Relaxed structures: P21/m Nb2Se3(10-1) on P21/c Ag2SiS3(001)

4 cells of Nb2Se3(10-1) on 3 of Ag2SiS3(001), with [010] along [010]; the film is strained by −0.8% and −4.3% in the plane and +2.0% along its normal. The learned potential PET-MAD placed the film on the substrate, for up to three pairs of terminations. DFT then relaxed up to 6 Å on each side of the interface, with the rest of the substrate held and the rest of the film rigid, and the same atoms of each slab alone.

The interface (48 Ag, 32 Nb, 72 S, 48 Se and 24 Si atoms), relaxed in r2SCAN+rVV10:
224
Lattice="0 6.6115 0 -19.7625 0 0 0 0 48" pbc="T T F"
Ag -15.459 3.221 7.172
Ag -8.872 3.221 7.172
Ag -2.284 3.221 7.172
S -13.6 1.689 7.333
S -7.012 1.689 7.333
S -0.425 1.689 7.333
S -17.193 4.848 7.307
S -10.606 4.848 7.307
S -4.018 4.848 7.307
Ag -19.347 3.919 8.174
Ag -12.759 3.919 8.174
Ag -6.172 3.919 8.174
S -16.663 1.187 8.964
S -10.076 1.187 8.964
S -3.489 1.187 8.964
Si -14.486 1.073 9.131
Si -7.899 1.073 9.131
Si -1.311 1.073 9.131
Si -16.528 5.642 9.126
Si -9.94 5.642 9.126
Si -3.353 5.642 9.126
S -14.374 5.536 9.4
S -7.787 5.536 9.4
S -1.2 5.536 9.4
Ag -18.041 2.577 10.548
Ag -11.454 2.577 10.548
Ag -4.866 2.577 10.548
S -13.867 2.011 10.902
S -7.279 2.011 10.902
S -0.692 2.011 10.902
S -17.496 4.996 10.881
S -10.908 4.996 10.881
S -4.321 4.996 10.881
Ag -15.567 3.529 12.04
Ag -8.98 3.529 12.04
Ag -2.392 3.529 12.04
Ag -18.957 0.223 12.071
Ag -12.369 0.223 12.071
Ag -5.782 0.223 12.071
S -17.023 1.676 13.167
S -10.436 1.676 13.167
S -3.848 1.676 13.167
S -14.083 5.317 13.219
S -7.495 5.317 13.219
S -0.908 5.317 13.219
Ag -16.492 5.88 13.699
Ag -9.905 5.88 13.699
Ag -3.317 5.88 13.699
S -13.578 2.176 14.659
S -6.99 2.176 14.659
S -0.403 2.176 14.659
Si -18.006 2.28 14.918
Si -11.419 2.28 14.918
Si -4.831 2.28 14.918
Si -13.468 4.332 14.956
Si -6.88 4.332 14.956
Si -0.293 4.332 14.956
S -17.896 4.436 15.215
S -11.309 4.436 15.215
S -4.722 4.436 15.215
Ag -14.982 0.731 16.176
Ag -8.394 0.731 16.176
Ag -1.807 0.731 16.176
S -17.391 1.294 16.656
S -10.804 1.294 16.656
S -4.216 1.294 16.656
S -14.451 4.935 16.708
S -7.863 4.935 16.708
S -1.276 4.935 16.708
Ag -15.907 3.083 17.835
Ag -9.319 3.083 17.835
Ag -2.732 3.083 17.835
Ag -19.105 6.388 17.804
Ag -12.517 6.388 17.804
Ag -5.93 6.388 17.804
S -13.973 1.629 18.931
S -7.386 1.629 18.931
S -0.798 1.629 18.931
S -17.62 4.6 18.983
S -11.033 4.6 18.983
S -4.446 4.6 18.983
Ag -13.442 4.037 19.463
Ag -6.855 4.037 19.463
Ag -0.268 4.037 19.463
S -17.115 1.13 20.423
S -10.528 1.13 20.423
S -3.94 1.13 20.423
Si -14.956 1.026 20.683
Si -8.369 1.026 20.683
Si -1.782 1.026 20.683
Si -17.006 5.585 20.72
Si -10.418 5.585 20.72
Si -3.83 5.585 20.72
S -14.847 5.482 20.98
S -8.259 5.482 20.98
S -1.672 5.482 20.98
Ag -18.52 2.574 21.94
Ag -11.932 2.574 21.94
Ag -5.344 2.574 21.94
S -14.341 2.011 22.42
S -7.754 2.011 22.42
S -1.167 2.011 22.42
S -17.988 4.982 22.472
S -11.401 4.982 22.472
S -4.814 4.982 22.472
Ag -19.445 0.223 23.599
Ag -12.857 0.223 23.599
Ag -6.27 0.223 23.599
Ag -16.055 3.529 23.568
Ag -9.467 3.529 23.568
Ag -2.88 3.529 23.568
S -14.525 5.266 24.649
S -17.495 1.681 24.728
S -10.897 1.665 24.746
S -4.335 1.678 24.668
S -7.946 5.286 24.724
S -1.423 5.363 24.81
Ag -16.919 5.894 25.139
Ag -10.367 5.859 25.146
Ag -3.867 5.853 25.192
S -14.007 2.15 26.23
S -7.457 2.159 26.202
S -0.868 2.226 26.212
Si -13.932 4.324 26.42
Si -18.472 2.323 26.478
Si -11.849 2.284 26.52
Si -5.293 2.255 26.452
Si -7.373 4.321 26.498
Si -0.744 4.378 26.533
S -18.338 4.492 26.688
S -11.764 4.453 26.708
S -5.2 4.417 26.76
Ag -8.956 0.605 27.52
Ag -2.337 0.59 27.505
Ag -15.618 0.631 27.572
S -14.944 4.897 28.15
S -4.604 1.31 28.176
S -8.392 4.881 28.237
S -11.182 1.414 28.313
S -17.824 1.517 28.296
S -1.619 4.93 28.376
Ag -13.013 6.404 28.56
Ag -6.436 6.382 28.75
Ag -19.518 6.476 28.762
Se -16.152 1.5 31.181
Se -6.342 1.502 31.187
Se -3.166 3.142 31.169
Se -13.045 3.172 31.173
Se -16.207 4.812 31.191
Se -6.266 4.811 31.155
Se -3.162 6.468 31.172
Se -13.044 6.46 31.254
Se -19.169 3.148 31.645
Se -9.298 6.46 31.65
Se -9.283 3.17 31.657
Se -19.166 6.466 31.652
Nb -11.188 1.527 32.078
Nb -1.325 1.507 32.08
Nb -11.198 4.8 32.096
Nb -1.316 4.8 32.058
Nb -14.32 1.524 32.92
Nb -4.451 1.503 32.886
Nb -14.338 4.795 32.912
Nb -4.437 4.805 32.897
Nb -6.932 3.191 33.046
Nb -16.814 3.149 33.055
Nb -6.933 6.429 33.054
Nb -16.813 6.472 33.062
Nb -10.088 3.159 34.171
Nb -0.211 3.155 34.158
Nb -10.088 6.465 34.173
Nb -0.215 6.459 34.167
Se -2.156 4.806 34.445
Se -12.031 1.508 34.462
Se -2.158 1.502 34.458
Se -12.035 4.812 34.472
Se -5.047 3.152 34.724
Se -14.93 6.465 34.737
Se -5.043 6.463 34.725
Se -14.941 3.16 34.751
Se -18.008 1.502 34.88
Se -8.115 1.506 34.871
Se -18.006 4.807 34.875
Se -8.114 4.811 34.883
Se -10.282 3.156 37.152
Se -0.401 3.156 37.152
Se -10.282 6.462 37.152
Se -0.401 6.462 37.152
Se -13.338 1.502 37.315
Se -3.457 1.502 37.315
Se -13.338 4.808 37.315
Se -3.457 4.808 37.315
Se -16.237 3.155 37.585
Se -6.356 3.155 37.585
Se -16.237 6.461 37.585
Se -6.356 6.461 37.585
Nb -18.176 1.503 37.858
Nb -8.294 1.503 37.858
Nb -18.176 4.809 37.858
Nb -8.294 4.809 37.858
Nb -11.472 1.505 39.008
Nb -1.591 1.505 39.008
Nb -11.472 4.811 39.008
Nb -1.591 4.811 39.008
Nb -13.885 3.154 39.159
Nb -4.003 3.154 39.159
Nb -13.885 6.46 39.159
Nb -4.003 6.46 39.159
Nb -17.111 3.15 39.931
Nb -7.23 3.15 39.931
Nb -17.111 6.456 39.931
Nb -7.23 6.456 39.931
Se -18.988 1.501 40.381
Se -9.107 1.501 40.381
Se -18.988 4.807 40.381
Se -9.107 4.807 40.381
Se -15.249 1.502 40.81
Se -5.368 1.502 40.81
Se -15.249 4.807 40.81
Se -5.368 4.807 40.81
Se -12.044 3.154 40.903
Se -2.163 3.154 40.903
Se -12.044 6.459 40.903
Se -2.163 6.459 40.903

The strained slab of P21/m Nb2Se3(10-1) alone (32 Nb and 48 Se atoms), relaxed in r2SCAN+rVV10:
80
Lattice="0 6.6115 0 -19.7625 0 0 0 0 23.04" pbc="T T F"
Se -16.1 1.495 6.641
Se -6.216 1.495 6.63
Se -16.097 4.801 6.63
Se -6.219 4.801 6.641
Se -12.937 3.149 6.664
Se -3.056 3.147 6.664
Se -12.937 6.453 6.664
Se -3.056 6.454 6.663
Se -19.097 3.15 7.175
Se -9.216 3.147 7.175
Se -19.098 6.452 7.175
Se -9.216 6.456 7.175
Nb -11.122 1.496 7.609
Nb -1.236 1.496 7.61
Nb -11.117 4.801 7.61
Nb -1.241 4.801 7.609
Nb -14.249 1.495 8.378
Nb -4.373 1.495 8.375
Nb -14.254 4.801 8.375
Nb -4.368 4.801 8.378
Nb -6.834 3.137 8.521
Nb -16.716 3.159 8.521
Nb -16.716 6.443 8.521
Nb -6.834 6.465 8.521
Nb -10.014 3.147 9.691
Nb -0.133 3.147 9.691
Nb -10.014 6.453 9.691
Nb -0.133 6.453 9.691
Se -11.965 1.495 9.98
Se -2.084 1.495 9.979
Se -11.965 4.801 9.979
Se -2.084 4.801 9.98
Se -14.848 3.147 10.213
Se -4.967 3.148 10.213
Se -14.848 6.454 10.213
Se -4.967 6.453 10.213
Se -17.915 1.495 10.366
Se -8.03 1.495 10.365
Se -17.912 4.801 10.366
Se -8.034 4.801 10.366
Se -10.204 3.148 12.649
Se -0.323 3.148 12.649
Se -10.204 6.454 12.649
Se -0.323 6.454 12.649
Se -13.261 1.493 12.812
Se -3.38 1.493 12.812
Se -13.261 4.799 12.812
Se -3.38 4.799 12.812
Se -16.16 3.146 13.081
Se -6.279 3.146 13.081
Se -16.16 6.452 13.081
Se -6.279 6.452 13.081
Nb -18.098 1.495 13.355
Nb -8.217 1.495 13.355
Nb -18.098 4.801 13.355
Nb -8.217 4.801 13.355
Nb -11.395 1.496 14.504
Nb -1.514 1.496 14.504
Nb -11.395 4.802 14.504
Nb -1.514 4.802 14.504
Nb -13.807 3.145 14.656
Nb -3.926 3.145 14.656
Nb -13.807 6.451 14.656
Nb -3.926 6.451 14.656
Nb -17.034 3.142 15.427
Nb -7.152 3.142 15.427
Nb -17.034 6.447 15.427
Nb -7.152 6.447 15.427
Se -18.911 1.492 15.878
Se -9.03 1.492 15.878
Se -18.911 4.798 15.878
Se -9.03 4.798 15.878
Se -15.172 1.493 16.307
Se -5.291 1.493 16.307
Se -15.172 4.799 16.307
Se -5.291 4.799 16.307
Se -11.966 3.145 16.399
Se -2.085 3.145 16.399
Se -11.966 6.45 16.399
Se -2.085 6.45 16.399

The interface (48 Ag, 32 Nb, 72 S, 48 Se and 24 Si atoms), relaxed in r2SCAN+rVV10:
224
Lattice="0 6.6115 0 -19.7625 0 0 0 0 48" pbc="T T F"
Ag -18.71 6.537 7.185
Ag -12.123 6.537 7.185
Ag -5.535 6.537 7.185
S -13.745 1.668 7.261
S -7.157 1.668 7.261
S -0.57 1.668 7.261
S -17.193 4.672 7.405
S -10.606 4.672 7.405
S -4.018 4.672 7.405
Ag -19.437 3.821 8.192
Ag -12.849 3.821 8.192
Ag -6.262 3.821 8.192
S -16.677 1.165 8.967
S -10.09 1.165 8.967
S -3.502 1.165 8.967
Si -14.516 1.034 9.102
Si -7.928 1.034 9.102
Si -1.341 1.034 9.102
Si -16.562 5.605 9.172
Si -9.975 5.605 9.172
Si -3.387 5.605 9.172
S -14.415 5.491 9.414
S -7.828 5.491 9.414
S -1.24 5.491 9.414
Ag -18.031 2.574 10.557
Ag -11.444 2.574 10.557
Ag -4.856 2.574 10.557
S -13.87 2.005 10.851
S -7.282 2.005 10.851
S -0.695 2.005 10.851
S -17.51 4.991 10.945
S -10.923 4.991 10.945
S -4.335 4.991 10.945
Ag -15.567 3.529 12.044
Ag -8.98 3.529 12.044
Ag -2.392 3.529 12.044
Ag -18.957 0.223 12.075
Ag -12.369 0.223 12.075
Ag -5.782 0.223 12.075
S -17.023 1.676 13.171
S -10.436 1.676 13.171
S -3.848 1.676 13.171
S -14.083 5.317 13.223
S -7.495 5.317 13.223
S -0.908 5.317 13.223
Ag -16.492 5.88 13.703
Ag -9.905 5.88 13.703
Ag -3.317 5.88 13.703
S -13.578 2.176 14.663
S -6.99 2.176 14.663
S -0.403 2.176 14.663
Si -18.006 2.28 14.923
Si -11.419 2.28 14.923
Si -4.831 2.28 14.923
Si -13.468 4.332 14.96
Si -6.88 4.332 14.96
Si -0.293 4.332 14.96
S -17.896 4.436 15.22
S -11.309 4.436 15.22
S -4.722 4.436 15.22
Ag -14.982 0.731 16.18
Ag -8.394 0.731 16.18
Ag -1.807 0.731 16.18
S -17.391 1.294 16.66
S -10.804 1.294 16.66
S -4.216 1.294 16.66
S -14.451 4.935 16.712
S -7.863 4.935 16.712
S -1.276 4.935 16.712
Ag -15.907 3.083 17.839
Ag -9.319 3.083 17.839
Ag -2.732 3.083 17.839
Ag -19.105 6.388 17.808
Ag -12.517 6.388 17.808
Ag -5.93 6.388 17.808
S -13.973 1.629 18.936
S -7.386 1.629 18.936
S -0.798 1.629 18.936
S -17.62 4.6 18.987
S -11.033 4.6 18.987
S -4.446 4.6 18.987
Ag -13.442 4.037 19.467
Ag -6.855 4.037 19.467
Ag -0.268 4.037 19.467
S -17.115 1.13 20.428
S -10.528 1.13 20.428
S -3.94 1.13 20.428
Si -14.956 1.026 20.687
Si -8.369 1.026 20.687
Si -1.782 1.026 20.687
Si -17.006 5.585 20.724
Si -10.418 5.585 20.724
Si -3.83 5.585 20.724
S -14.847 5.482 20.984
S -8.259 5.482 20.984
S -1.672 5.482 20.984
Ag -18.52 2.574 21.944
Ag -11.932 2.574 21.944
Ag -5.344 2.574 21.944
S -14.341 2.011 22.424
S -7.754 2.011 22.424
S -1.167 2.011 22.424
S -17.988 4.982 22.476
S -11.401 4.982 22.476
S -4.814 4.982 22.476
Ag -19.445 0.223 23.603
Ag -12.857 0.223 23.603
Ag -6.27 0.223 23.603
Ag -16.055 3.529 23.572
Ag -9.467 3.529 23.572
Ag -2.88 3.529 23.572
S -10.921 1.671 24.62
S -4.303 1.653 24.692
S -1.318 5.237 24.719
S -17.486 1.65 24.756
S -14.55 5.304 24.77
S -7.987 5.348 24.819
Ag -16.985 5.832 25.181
Ag -10.425 5.855 25.165
Ag -3.715 5.872 25.169
S -14.048 2.163 26.182
S -7.456 2.212 26.164
S -0.825 2.137 26.292
Si -11.88 2.244 26.397
Si -5.297 2.28 26.435
Si -18.432 2.251 26.537
Si -13.947 4.317 26.519
Si -0.724 4.309 26.502
Si -7.316 4.356 26.544
S -11.77 4.408 26.719
S -5.146 4.449 26.693
S -18.318 4.417 26.777
Ag -15.502 0.596 27.528
Ag -8.901 0.574 27.477
Ag -2.434 0.609 27.615
S -11.258 1.186 28.082
S -4.776 1.311 28.206
S -17.813 1.257 28.296
S -14.8 4.954 28.315
S -1.598 4.98 28.263
S -8.141 4.96 28.379
Ag -9.836 3.176 28.558
Ag -3.228 3.206 28.719
Ag -16.306 3.125 28.817
Se -12.96 1.471 31.162
Se -3.035 1.463 31.184
Se -19.693 3.13 31.167
Se -12.909 4.771 31.175
Se -3.112 4.766 31.223
Se -19.694 6.417 31.18
Se -9.796 6.436 31.184
Se -9.806 3.114 31.254
Se -15.938 3.127 31.647
Se -15.946 6.423 31.634
Se -6.052 3.11 31.669
Se -6.041 6.436 31.673
Nb -17.851 1.467 32.068
Nb -7.955 1.456 32.106
Nb -17.858 4.778 32.085
Nb -7.941 4.784 32.081
Nb -11.107 1.456 32.903
Nb -1.203 1.467 32.91
Nb -11.083 4.787 32.921
Nb -1.213 4.766 32.902
Nb -13.576 3.119 33.044
Nb -13.577 6.425 33.039
Nb -3.691 3.085 33.08
Nb -3.693 6.456 33.076
Nb -16.739 3.117 34.168
Nb -6.854 3.118 34.187
Nb -16.736 6.425 34.157
Nb -6.854 6.425 34.184
Se -18.676 1.464 34.459
Se -8.802 1.466 34.479
Se -18.679 4.772 34.468
Se -8.797 4.773 34.463
Se -11.704 3.118 34.733
Se -1.8 3.12 34.745
Se -11.713 6.43 34.743
Se -1.801 6.421 34.74
Se -14.772 1.466 34.871
Se -4.881 1.463 34.905
Se -14.77 4.772 34.87
Se -4.884 4.77 34.896
Se -16.929 3.115 37.164
Se -7.048 3.115 37.164
Se -16.929 6.421 37.164
Se -7.048 6.421 37.164
Se -10.105 1.46 37.328
Se -0.223 1.46 37.328
Se -10.105 4.766 37.328
Se -0.223 4.766 37.328
Se -13.003 3.113 37.597
Se -3.122 3.113 37.597
Se -13.003 6.419 37.597
Se -3.122 6.419 37.597
Nb -14.942 1.462 37.87
Nb -5.061 1.462 37.87
Nb -14.942 4.768 37.87
Nb -5.061 4.768 37.87
Nb -18.12 1.463 39.02
Nb -8.238 1.463 39.02
Nb -18.12 4.769 39.02
Nb -8.238 4.769 39.02
Nb -10.651 3.112 39.172
Nb -0.769 3.112 39.172
Nb -10.651 6.418 39.172
Nb -0.769 6.418 39.172
Nb -13.877 3.109 39.943
Nb -3.996 3.109 39.943
Nb -13.877 6.415 39.943
Nb -3.996 6.415 39.943
Se -15.754 1.459 40.394
Se -5.873 1.459 40.394
Se -15.754 4.765 40.394
Se -5.873 4.765 40.394
Se -12.015 1.46 40.822
Se -2.134 1.46 40.822
Se -12.015 4.766 40.822
Se -2.134 4.766 40.822
Se -18.691 3.112 40.915
Se -8.81 3.112 40.915
Se -18.691 6.418 40.915
Se -8.81 6.418 40.915
